Relaxed point defects in Al2BeS4 (Fd-3m)

Each is one defect in a periodic cell, named by the atoms that it adds and removes. Nearby atoms may have rearranged, and its site needn't be the most stable one. Unless it was free, the lattice is the bulk crystal's, which may come from another functional.

One interstitial H atom (Al16Be8HS32, charge +1), loosely relaxed in r2SCAN+rVV10:
57
Lattice="0 9.7069 0 -9.7069 0 0 0 0 9.7069" pbc="T T T"
S -7.327 0.021 0.028
Al -4.853 4.859 0.012
Al -2.44 7.278 0.009
Al -0.037 9.697 0.009
S -9.63 2.388 0.065
S -2.47 4.88 0.052
S -4.828 7.24 0.052
Be -3.665 1.206 1.214
Be -8.534 6.067 1.216
H -7.251 3.417 1.561
S -9.658 0.053 2.397
S -4.815 4.9 2.418
Al -2.435 4.866 2.447
Al -4.843 7.286 2.445
S -2.46 7.259 2.403
Al -7.292 9.597 2.382
Al -0.069 2.426 2.461
S -2.424 2.461 2.462
S -0.049 4.817 2.477
S -7.254 7.274 2.46
S -4.922 9.682 2.463
S -7.305 2.496 2.569
Be -1.22 8.497 3.66
Be -5.983 3.726 3.783
S -7.253 0.002 4.774
S -0.06 2.476 4.831
S -2.399 4.83 4.836
S -4.901 7.333 4.829
Al -4.852 0.007 4.861
S -2.467 0.045 4.893
S -4.789 2.403 4.918
Al -2.427 2.439 4.876
S -7.32 4.931 4.909
Al -0.018 4.874 4.873
S -9.674 7.258 4.901
Al -7.289 7.305 4.868
Be -8.538 1.194 6.028
Be -3.646 6.082 6.076
S -7.241 2.473 7.188
S -4.828 0.047 7.252
Al -4.818 2.441 7.29
S -2.448 2.397 7.279
S -4.9 4.825 7.333
S -9.665 4.896 7.264
Al -7.279 4.884 7.265
S -7.32 7.267 7.266
S -2.403 7.317 7.326
Al -0.015 7.289 7.291
Al -2.436 9.706 7.285
S -0.044 9.679 7.323
Be -1.207 3.656 8.511
Be -6.047 8.482 8.492
Al -7.307 2.32 9.432
S -4.953 2.461 9.688
S -7.26 4.786 9.703
S -0.05 7.316 9.683
S -2.41 9.678 9.681
